Relaxed surfaces of CsTi28B32N8O8 (P-6m2)

Miller indices refer to the conventional cell with roughly a = 6.0 Å, c = 24.9 Å. A slab's termination, or an adsorbate's site, needn't be the most stable one. Unless it was free, the lattice is the bulk crystal's, which may come from another functional.

A (10-10) slab (64 B, 2 Cs, 16 N, 16 O and 56 Ti atoms), relaxed in r2SCAN+rVV10 with the first 65 atoms held:
154
Lattice="6.0082 0 0 0 24.8857 0 0 0 28.5209" pbc="T T F"
B 1.502 1.607 12.526
B 4.506 1.607 12.526
B 1.502 4.803 12.526
B 4.506 4.803 12.526
N 1.498 7.716 12.524
N 4.51 7.716 12.524
N 1.498 17.17 12.524
N 4.51 17.17 12.524
B 1.502 20.083 12.526
B 4.506 20.083 12.526
B 1.502 23.279 12.526
B 4.506 23.279 12.526
Ti 0 0 13.393
Ti 3.004 0 13.393
Ti 0 3.221 13.393
Ti 3.004 3.221 13.393
Ti 0 6.454 13.392
Ti 3.004 6.45 13.393
O 0 9.874 13.401
O 3.004 9.862 13.393
O 0 15.011 13.401
O 3.004 15.024 13.393
Ti 0 18.431 13.392
Ti 3.004 18.436 13.393
Ti 0 21.665 13.393
Ti 3.004 21.665 13.393
B 1.502 1.607 14.26
B 4.506 1.607 14.26
B 1.502 4.835 14.26
B 4.506 4.835 14.26
Ti 1.51 8.881 14.256
Ti 4.499 8.881 14.256
Ti 1.51 16.005 14.256
Ti 4.499 16.005 14.256
B 1.502 20.051 14.26
B 4.506 20.051 14.26
B 1.502 23.278 14.26
B 4.506 23.278 14.26
B 0 1.607 15.128
B 3.004 1.607 15.128
B 0 4.803 15.128
B 3.004 4.803 15.127
N 0 7.71 15.128
N 3.004 7.716 15.133
Cs 0 12.443 15.128
N 0 17.175 15.128
N 3.004 17.17 15.133
B 0 20.083 15.128
B 3.004 20.083 15.127
B 0 23.279 15.128
B 3.004 23.279 15.128
Ti 1.502 0 15.995
Ti 4.506 0 15.995
Ti 1.502 3.221 15.995
Ti 4.506 3.221 15.995
Ti 1.503 6.454 15.995
Ti 4.505 6.454 15.995
O 1.496 9.874 15.991
O 4.513 9.874 15.991
O 1.496 15.011 15.991
O 4.513 15.011 15.991
Ti 1.503 18.431 15.995
Ti 4.505 18.431 15.995
Ti 1.502 21.665 15.995
Ti 4.506 21.665 15.995
O 0 9.409 8.189
O 0 15.476 8.189
O 3.004 9.595 8.287
O 3.004 15.291 8.287
Ti 1.507 8.878 9.133
Ti 4.501 8.878 9.133
Ti 1.507 16.008 9.133
Ti 4.501 16.008 9.133
B 1.502 1.633 9.284
B 4.506 1.633 9.284
B 1.502 23.253 9.284
B 4.506 23.253 9.284
Cs 3.004 12.443 9.657
B 0 1.698 9.829
B 3.004 1.699 9.828
B 0 23.188 9.829
B 3.004 23.187 9.828
N 0 7.588 10.041
N 3.004 7.579 9.978
N 0 17.298 10.041
N 3.004 17.307 9.978
O 1.505 9.873 10.715
O 4.504 9.873 10.715
O 1.505 15.013 10.715
O 4.504 15.013 10.715
Ti 1.502 0 10.779
Ti 4.507 0 10.779
Ti 1.502 3.24 10.85
Ti 4.506 3.24 10.85
Ti 1.502 21.645 10.85
Ti 4.506 21.645 10.85
Ti 1.501 6.509 10.891
Ti 4.507 6.509 10.891
Ti 1.501 18.377 10.891
Ti 4.507 18.377 10.891
B 0 1.63 11.638
B 3.004 1.63 11.638
B 0 4.848 11.638
B 3.004 4.844 11.643
B 0 20.038 11.638
B 3.004 20.042 11.643
B 0 23.256 11.638
B 3.004 23.255 11.638
Ti 0 8.89 11.696
Ti 3.004 8.86 11.706
Ti 0 15.996 11.696
Ti 3.004 16.025 11.706
Ti 0 8.751 16.767
Ti 3.004 8.771 16.766
Ti 0 16.134 16.767
Ti 3.004 16.115 16.766
B 0 1.614 16.9
B 3.004 1.613 16.9
B 0 4.838 16.868
B 3.004 4.838 16.868
B 0 20.047 16.868
B 3.004 20.047 16.868
B 0 23.272 16.9
B 3.004 23.272 16.9
B 1.502 4.83 17.741
B 4.506 4.83 17.741
B 1.502 20.055 17.741
B 4.506 20.055 17.741
B 1.502 1.597 17.78
B 4.506 1.597 17.78
N 1.503 7.781 17.778
N 4.505 7.781 17.778
N 1.503 17.105 17.778
N 4.505 17.105 17.778
B 1.502 23.289 17.78
B 4.506 23.289 17.78
Ti 0 0 18.489
Ti 3.004 0 18.489
Ti 0 6.496 18.465
Ti 3.004 6.499 18.463
Ti 0 18.39 18.465
Ti 3.004 18.387 18.463
Ti 0 3.249 18.58
Ti 3.004 3.249 18.58
Ti 0 21.637 18.58
Ti 3.004 21.637 18.58
B 1.502 4.888 19.537
B 4.506 4.888 19.537
B 1.502 19.998 19.537
B 4.506 19.998 19.537
B 0 4.916 20.05
B 3.004 4.917 20.049
B 0 19.97 20.05
B 3.004 19.969 20.049

A (20-21) slab (128 B, 4 Cs, 32 N, 32 O and 112 Ti atoms), relaxed in r2SCAN+rVV10 with the first 198 atoms held:
308
Lattice="6.0082 0 0 3.0041 50.0426 0 0 0 31.5686" pbc="T T F"
Ti 3.004 5.513 12.474
Ti 6.008 5.518 12.473
B 3.004 22.431 12.498
B 6.008 22.431 12.498
Ti 4.507 30.539 12.475
Ti 7.509 30.539 12.475
B 4.506 47.452 12.498
B 7.51 47.452 12.498
N 1.498 16.266 12.723
N 4.51 16.266 12.723
N 3.004 41.292 12.726
N 6.008 41.286 12.731
B 1.502 0.607 12.833
B 4.506 0.607 12.833
O 3.004 8.906 12.828
O 6.008 8.918 12.837
B 3.004 25.628 12.832
B 6.008 25.628 12.832
O 4.5 33.941 12.826
O 7.517 33.941 12.826
B 1.502 19.162 13.029
B 4.506 19.162 13.029
B 1.502 3.816 13.168
B 4.506 3.816 13.168
B 3.004 28.838 13.168
B 6.008 28.838 13.168
O 3.004 14.041 13.365
O 6.008 14.028 13.371
B 1.502 22.341 13.361
B 4.506 22.341 13.361
O 4.5 39.05 13.36
O 7.517 39.05 13.36
B 3.004 47.363 13.361
B 6.008 47.363 13.361
Ti 1.51 7.842 13.585
Ti 4.499 7.842 13.585
Ti 3.004 32.861 13.597
Ti 6.008 32.907 13.593
B 3.004 0.516 13.695
B 6.008 0.516 13.695
Ti 3.004 17.434 13.72
Ti 6.008 17.43 13.718
B 4.506 25.537 13.695
B 7.51 25.537 13.695
Ti 4.507 42.451 13.72
Ti 7.509 42.451 13.72
B 3.004 3.695 14.027
B 6.008 3.695 14.027
B 4.506 28.716 14.027
B 7.51 28.716 14.027
Ti 3.004 20.646 14.056
Ti 6.008 20.646 14.055
Ti 4.506 45.667 14.056
Ti 7.51 45.667 14.056
N 3.004 6.591 14.335
N 6.008 6.587 14.33
Ti 1.51 14.926 14.325
Ti 4.499 14.926 14.325
N 4.51 31.613 14.328
N 7.506 31.613 14.328
Ti 3.004 39.946 14.338
Ti 6.008 39.903 14.325
Ti 3.004 23.849 14.39
Ti 6.008 23.849 14.39
Ti 4.506 48.87 14.39
Ti 7.51 48.87 14.39
Ti 1.502 2.031 14.725
Ti 4.506 2.031 14.725
Ti 3.004 27.052 14.725
Ti 6.008 27.052 14.725
Cs 6.008 11.293 14.822
B 1.502 18.951 14.75
B 4.506 18.951 14.75
B 3.004 43.972 14.75
B 6.008 43.972 14.75
Ti 1.503 5.247 15.062
Ti 4.505 5.247 15.062
B 1.502 22.16 15.086
B 4.506 22.16 15.086
Ti 3.004 30.264 15.061
Ti 6.008 30.269 15.06
B 3.004 47.182 15.086
B 6.008 47.182 15.086
N 3.004 15.994 15.318
N 6.008 16 15.314
N 4.51 41.016 15.311
N 7.506 41.016 15.311
B 3.004 0.336 15.42
B 6.008 0.336 15.42
O 1.496 8.649 15.413
O 4.513 8.649 15.413
B 4.506 25.358 15.42
B 7.51 25.358 15.42
O 3.004 33.657 15.416
O 6.008 33.669 15.425
B 3.004 18.892 15.616
B 6.008 18.892 15.616
B 4.506 43.913 15.616
B 7.51 43.913 15.616
B 3.004 3.546 15.756
B 6.008 3.546 15.756
B 4.506 28.567 15.756
B 7.51 28.567 15.756
O 1.496 13.758 15.948
O 4.513 13.758 15.948
B 3.004 22.071 15.948
B 6.008 22.071 15.948
B 4.506 47.092 15.948
B 7.51 47.092 15.948
O 3.004 38.792 15.953
O 6.008 38.778 15.959
Ti 3.004 7.615 16.181
Ti 6.008 7.57 16.185
Ti 4.499 32.592 16.172
Ti 7.518 32.592 16.172
B 1.502 0.245 16.282
B 4.506 0.245 16.282
Ti 1.503 17.159 16.307
Ti 4.505 17.159 16.307
B 3.004 25.267 16.283
B 6.008 25.267 16.282
Ti 3.004 42.185 16.307
Ti 6.008 42.181 16.306
B 1.502 3.425 16.615
B 4.506 3.425 16.615
Ti 1.502 20.375 16.643
Ti 4.506 20.375 16.643
B 3.004 28.446 16.615
B 6.008 28.446 16.615
Ti 3.004 45.397 16.643
Ti 6.008 45.397 16.643
N 1.506 6.322 16.915
N 4.502 6.322 16.915
Ti 3.004 14.611 16.912
Ti 6.008 14.655 16.926
N 3.004 31.342 16.923
N 6.008 31.337 16.917
Ti 4.499 39.677 16.913
Ti 7.518 39.677 16.913
Ti 1.502 23.579 16.978
Ti 4.506 23.579 16.978
Ti 3.004 48.6 16.978
Ti 6.008 48.6 16.978
Ti 3.004 1.761 17.313
Ti 6.008 1.76 17.313
B 3.004 18.68 17.338
B 6.008 18.68 17.338
Ti 4.506 26.782 17.313
Ti 7.51 26.782 17.313
B 4.506 43.701 17.338
B 7.51 43.701 17.338
Cs 6.008 36.044 17.409
Ti 3.004 4.977 17.648
Ti 6.008 4.972 17.649
Ti 4.505 29.998 17.65
Ti 7.511 29.998 17.65
B 3.004 21.89 17.673
B 6.008 21.89 17.673
B 4.506 46.911 17.673
B 7.51 46.911 17.673
N 1.506 15.725 17.898
N 4.502 15.725 17.898
N 3.004 40.745 17.906
N 6.008 40.751 17.901
B 1.502 0.066 18.008
B 4.506 0.066 18.008
O 3.004 8.377 18.012
O 6.008 8.365 18.003
B 3.004 25.087 18.008
B 6.008 25.087 18.008
O 4.513 33.4 18.001
O 7.504 33.4 18.001
B 1.502 18.621 18.204
B 4.506 18.621 18.204
B 3.004 43.642 18.203
B 6.008 43.642 18.204
B 1.502 3.275 18.343
B 4.506 3.275 18.343
B 3.004 28.297 18.343
B 6.008 28.297 18.343
B 1.502 21.8 18.536
B 4.506 21.8 18.536
O 4.513 38.509 18.535
O 7.504 38.509 18.535
B 3.004 46.822 18.536
B 6.008 46.822 18.536
Ti 1.495 7.301 18.76
Ti 4.514 7.301 18.76
Ti 6.008 32.32 18.772
Ti 3.004 32.366 18.769
Ti 3.004 16.889 18.893
Ti 6.008 16.893 18.895
B 1.502 24.996 18.87
B 4.506 24.996 18.87
Ti 4.505 41.91 18.895
Ti 7.511 41.91 18.895
B 3.004 50.018 18.87
B 6.008 50.017 18.87
O 6.008 15.014 8.239
O 3.004 14.759 8.343
Ti 1.513 15.427 9.236
Ti 4.495 15.427 9.236
Cs 3.004 11.713 9.769
B 1.502 22.651 10.14
B 4.506 22.651 10.14
N 3.004 16.648 10.188
O 6.008 33.756 10.185
O 1.511 8.974 10.283
O 4.498 8.974 10.283
N 6.008 16.633 10.272
O 3.004 34.03 10.391
B 4.506 25.897 10.477
B 7.51 25.897 10.477
O 1.502 14.287 10.72
O 4.506 14.287 10.72
B 3.004 22.531 10.677
B 6.008 22.533 10.679
O 6.008 39.534 10.842
O 3.004 39.448 10.895
B 3.004 25.901 11.029
B 6.008 25.9 11.031
Ti 3.004 8.133 11.104
Ti 6.008 8.203 11.082
Ti 4.496 33.142 11.08
Ti 7.521 33.142 11.08
Ti 1.501 17.63 11.219
Ti 4.507 17.63 11.219
Ti 1.503 20.895 11.529
Ti 4.506 20.895 11.529
N 1.502 6.783 11.74
N 4.506 6.783 11.74
N 3.004 31.751 11.711
Ti 3.004 15.222 11.793
Ti 6.008 15.182 11.776
Ti 1.501 24.121 11.795
Ti 4.507 24.121 11.795
N 6.008 31.759 11.833
Ti 4.511 40.108 11.792
Ti 7.505 40.108 11.792
B 3.004 19.211 12.147
B 6.008 19.206 12.14
Cs 3.004 36.582 12.052
Ti 4.505 27.327 12.201
Ti 7.511 27.327 12.201
B 3.004 3.185 19.208
B 6.008 3.185 19.208
Ti 3.004 20.105 19.201
Ti 6.008 20.105 19.2
B 4.506 28.209 19.214
B 7.51 28.209 19.214
Ti 4.506 45.138 19.249
Ti 7.51 45.138 19.249
Ti 3.004 23.323 19.432
Ti 6.008 23.324 19.431
Ti 3.004 39.529 19.426
Ti 6.008 39.548 19.43
N 3.004 6.128 19.585
N 6.008 6.129 19.586
N 4.504 31.193 19.611
N 7.512 31.193 19.611
Ti 4.506 48.34 19.587
Ti 7.51 48.34 19.587
Ti 1.502 1.495 19.888
Ti 4.506 1.495 19.888
Ti 3.004 26.538 19.868
Ti 6.008 26.538 19.868
B 3.004 43.431 19.933
B 6.008 43.431 19.933
B 1.502 18.403 20.007
B 4.506 18.403 20.007
Ti 1.503 4.736 20.119
Ti 4.505 4.736 20.119
Ti 3.004 29.821 20.099
Ti 6.008 29.812 20.1
B 3.004 46.644 20.309
B 6.008 46.644 20.309
B 3.004 18.344 20.54
B 6.008 18.346 20.54
N 4.505 40.406 20.534
N 7.511 40.406 20.534
B 3.004 49.876 20.624
B 6.008 49.876 20.624
B 4.506 43.349 20.805
B 7.51 43.349 20.805
B 3.004 3.136 21.016
B 6.008 3.136 21.017
B 4.506 28.082 20.997
B 7.51 28.082 20.997
B 4.506 46.573 21.192
B 7.51 46.573 21.192
Ti 3.004 41.612 21.344
Ti 6.008 41.614 21.346
B 3.004 28.066 21.504
B 6.008 28.062 21.505
B 4.506 49.777 21.511
B 7.51 49.777 21.511
B 1.502 2.887 21.763
B 4.506 2.887 21.763
Ti 3.004 44.839 21.8
Ti 6.008 44.839 21.801
Ti 3.004 48.113 22.055
Ti 6.008 48.113 22.055
Ti 3.004 1.336 22.362
Ti 6.008 1.336 22.362
B 4.506 43.103 22.584
B 7.51 43.103 22.584
B 3.004 43.02 23.086
B 6.008 43.02 23.086

A (11-21) slab (128 B, 4 Cs, 32 N, 32 O and 112 Ti atoms), relaxed in r2SCAN+rVV10 with the first 118 atoms held:
308
Lattice="10.4065 0 0 5.2032 25.0663 0 0 0 29.1917" pbc="T T F"
Cs 5.203 11.993 12.362
Ti 9.539 24.526 12.362
Ti 14.742 24.526 12.362
B 0.867 1.056 12.555
B 2.602 1.055 12.555
B 6.07 1.056 12.555
B 7.805 1.055 12.555
Ti 4.336 2.658 12.748
Ti 9.539 2.658 12.748
O 6.93 14.543 12.67
O 12.141 14.556 12.672
Ti 3.46 15.529 12.789
Ti 8.672 15.485 12.784
B 2.602 4.228 12.938
B 7.805 4.228 12.938
B 6.07 4.26 12.942
B 11.274 4.26 12.942
N 5.203 16.691 12.929
N 10.402 16.686 12.929
Ti 4.335 5.868 13.137
Ti 9.539 5.868 13.135
Ti 6.939 17.938 13.08
Ti 12.141 17.943 13.08
N 2.604 7.12 13.291
N 7.807 7.121 13.283
B 8.672 19.547 13.274
B 13.875 19.547 13.274
B 5.203 19.578 13.278
B 10.407 19.578 13.278
Ti 6.075 8.276 13.434
Ti 11.278 8.278 13.419
O 4.34 9.264 13.539
Ti 6.938 21.149 13.467
Ti 12.141 21.149 13.468
O 9.543 9.262 13.552
B 5.203 22.751 13.661
B 8.672 22.751 13.661
B 10.406 22.751 13.661
B 13.875 22.75 13.661
Ti 6.938 24.346 13.853
Ti 12.141 24.346 13.853
B 3.469 0.876 14.046
B 5.203 0.875 14.046
B 8.672 0.876 14.046
B 10.406 0.875 14.046
Ti 1.735 2.478 14.239
Ti 6.938 2.477 14.239
O 4.34 14.364 14.155
O 9.543 14.362 14.168
Ti 6.075 15.348 14.288
Ti 11.278 15.35 14.273
B 5.203 4.048 14.429
B 10.406 4.048 14.429
B 3.469 4.08 14.433
B 8.672 4.08 14.433
N 7.807 16.507 14.416
N 13.011 16.506 14.424
Ti 1.736 5.688 14.627
Ti 6.938 5.684 14.627
Ti 4.335 17.758 14.572
Ti 9.539 17.758 14.57
N 5.198 6.94 14.778
N 10.406 6.935 14.778
B 6.07 19.367 14.765
B 7.805 19.398 14.769
B 11.274 19.367 14.765
B 13.008 19.398 14.769
Ti 3.469 8.142 14.923
Ti 8.663 8.097 14.918
O 6.938 9.07 15.035
O 12.133 9.083 15.037
Ti 9.539 20.969 14.959
Ti 14.742 20.969 14.959
B 6.07 22.57 15.152
B 7.805 22.571 15.152
B 11.274 22.57 15.152
B 13.008 22.571 15.152
Cs 10.406 11.633 15.345
Ti 9.539 24.166 15.345
Ti 14.742 24.166 15.345
B 0.867 0.696 15.537
B 2.602 0.695 15.537
B 6.07 0.696 15.537
B 7.805 0.695 15.537
Ti 4.336 2.298 15.731
Ti 9.539 2.298 15.731
O 6.938 14.196 15.654
O 12.133 14.183 15.653
Ti 3.469 15.125 15.766
Ti 8.663 15.169 15.772
B 0.867 3.9 15.924
B 2.602 3.868 15.92
B 6.07 3.9 15.924
B 7.805 3.868 15.92
N 5.198 16.326 15.911
N 10.406 16.331 15.912
Ti 4.335 5.508 16.117
Ti 9.539 5.508 16.119
Ti 6.938 17.583 16.063
Ti 12.142 17.578 16.062
N 2.604 6.761 16.265
N 7.807 6.76 16.274
B 5.203 19.218 16.26
B 8.672 19.187 16.257
B 10.406 19.218 16.26
B 13.875 19.186 16.257
Ti 6.075 7.918 16.402
Ti 11.278 7.916 16.416
Ti 6.938 20.789 16.45
Ti 12.141 20.789 16.45
O 4.34 8.902 16.535
O 9.543 8.904 16.522
B 5.203 22.391 16.643
B 8.672 22.39 16.643
B 10.406 22.391 16.643
B 13.875 22.391 16.643
Ti 6.938 23.986 16.836
Ti 12.141 23.986 16.836
O 4.632 15.147 8.181
O 9.844 15.112 8.217
Ti 6.264 16.035 8.573
Ti 11.464 16.04 8.581
N 7.854 17.172 8.565
N 13.055 17.171 8.572
Ti 4.197 18.569 8.708
Ti 9.399 18.574 8.706
B 6.056 20.055 8.786
B 7.749 20.132 8.817
B 11.258 20.059 8.785
B 12.952 20.131 8.817
Ti 9.515 21.702 8.963
Ti 14.719 21.701 8.963
B 6.085 23.298 9.173
B 7.764 23.3 9.174
B 11.288 23.299 9.172
B 12.967 23.3 9.175
Ti 9.534 24.899 9.333
Ti 14.737 24.898 9.334
B 0.882 1.421 9.566
B 2.564 1.42 9.567
B 6.086 1.421 9.565
B 7.768 1.42 9.567
Ti 3.668 15.777 9.59
Ti 8.86 15.788 9.599
Ti 4.318 3.011 9.74
Ti 9.521 3.013 9.739
O 7.062 14.873 9.725
O 12.263 14.86 9.734
N 5.232 17.088 9.892
N 10.43 17.1 9.89
B 2.548 4.57 9.964
B 7.751 4.573 9.965
B 6.06 4.653 9.955
B 11.262 4.653 9.955
Ti 6.939 18.339 10.07
Ti 12.144 18.343 10.069
Ti 4.204 6.101 10.22
Ti 9.403 6.111 10.226
B 8.653 19.946 10.288
B 13.856 19.948 10.288
B 5.184 19.975 10.274
B 10.387 19.977 10.275
N 2.635 7.478 10.393
N 7.835 7.498 10.406
Ti 6.922 21.524 10.44
Ti 12.125 21.525 10.439
O 9.825 9.567 10.517
O 4.604 9.586 10.565
B 5.192 23.124 10.63
B 8.663 23.125 10.632
B 10.395 23.125 10.63
B 13.867 23.125 10.632
Ti 11.434 8.547 10.668
Ti 6.223 8.584 10.676
Ti 6.929 24.716 10.831
Ti 12.132 24.716 10.832
Cs 11.043 12.266 10.896
B 3.462 1.237 11.027
B 5.196 1.237 11.025
B 8.666 1.238 11.027
B 10.398 1.237 11.025
Ti 1.722 2.838 11.22
Ti 6.926 2.839 11.22
O 4.355 14.746 11.198
O 9.566 14.75 11.197
B 3.455 4.406 11.438
B 5.19 4.379 11.422
B 8.658 4.408 11.438
B 10.392 4.379 11.421
Ti 6.104 15.767 11.354
Ti 11.316 15.818 11.356
N 7.81 16.891 11.473
N 13.018 16.907 11.468
Ti 1.735 6.013 11.615
Ti 6.938 6.023 11.615
Ti 4.325 18.126 11.591
Ti 9.525 18.122 11.59
N 5.222 7.261 11.731
N 10.415 7.258 11.737
Ti 8.828 8.577 11.746
Ti 3.617 8.54 11.753
B 6.06 19.738 11.777
B 11.262 19.74 11.777
B 7.795 19.785 11.792
B 12.998 19.787 11.792
O 12.239 9.497 12.041
Ti 9.534 21.341 11.978
Ti 14.737 21.34 11.978
O 7.034 9.498 12.059
B 6.061 22.936 12.151
B 7.804 22.941 12.152
B 11.264 22.937 12.151
B 13.007 22.941 12.152
B 3.46 0.51 17.047
B 5.202 0.505 17.046
B 8.663 0.51 17.047
B 10.406 0.505 17.046
O 9.647 13.949 17.123
O 4.442 13.956 17.142
Ti 1.729 2.106 17.22
Ti 6.933 2.105 17.22
B 3.458 3.709 17.42
B 5.194 3.66 17.406
B 8.661 3.709 17.42
B 10.397 3.661 17.406
Ti 6.227 14.906 17.433
Ti 11.438 14.861 17.472
N 7.826 16.18 17.472
N 13.027 16.173 17.461
Ti 1.723 5.321 17.608
Ti 6.926 5.32 17.608
Ti 4.337 17.425 17.583
Ti 9.541 17.414 17.585
N 5.205 6.546 17.726
N 10.405 6.55 17.722
Ti 3.493 7.684 17.844
Ti 8.709 7.711 17.838
B 6.056 19.037 17.76
B 11.259 19.034 17.759
B 7.791 19.065 17.777
B 12.994 19.063 17.777
O 6.955 8.691 18.008
O 12.164 8.674 18.007
Ti 4.323 20.606 17.978
Ti 9.528 20.606 17.979
Cs 5.484 11.241 18.099
B 6.064 22.208 18.171
B 7.797 22.208 18.173
B 11.267 22.208 18.171
B 13 22.208 18.173
Ti 9.531 23.797 18.368
Ti 14.734 23.796 18.367
Ti 8.823 14.831 18.514
Ti 3.63 14.871 18.528
B 0.859 0.321 18.566
B 2.59 0.322 18.568
B 6.062 0.321 18.566
B 7.794 0.321 18.568
O 7.188 13.859 18.636
O 12.428 13.892 18.687
Ti 4.321 1.921 18.758
Ti 9.524 1.922 18.758
N 10.427 15.938 18.791
N 5.233 15.961 18.8
B 0.849 3.501 18.909
B 2.583 3.471 18.923
B 6.052 3.498 18.909
B 7.786 3.47 18.923
Ti 6.803 17.339 18.978
Ti 12.002 17.331 18.974
Ti 4.34 5.104 19.127
Ti 9.543 5.109 19.124
B 8.662 18.793 19.242
B 13.863 18.79 19.242
B 5.149 18.872 19.233
B 10.353 18.868 19.231
N 2.63 6.359 19.305
N 7.843 6.354 19.305
O 4.476 8.585 19.474
O 9.665 8.57 19.477
Ti 6.918 20.432 19.458
Ti 12.121 20.431 19.458
Ti 6.272 7.635 19.61
Ti 11.474 7.685 19.615
B 5.166 22.026 19.631
B 8.687 22.024 19.633
B 10.369 22.026 19.63
B 13.89 22.024 19.632
Ti 6.932 23.613 19.865
Ti 12.135 23.613 19.865
B 3.483 0.148 20.025
B 5.162 0.145 20.023
B 8.687 0.148 20.026
B 10.366 0.145 20.023
Ti 1.709 1.745 20.235
Ti 6.913 1.744 20.234
B 5.149 3.312 20.381
B 10.353 3.316 20.379
B 3.455 3.389 20.41
B 8.66 3.39 20.412
Ti 1.593 4.879 20.489
Ti 6.799 4.865 20.494
N 5.249 6.262 20.632
N 10.46 6.275 20.623
Ti 3.668 7.409 20.621
Ti 8.869 7.408 20.624
O 2.043 8.29 21.028
O 7.233 8.29 21.014
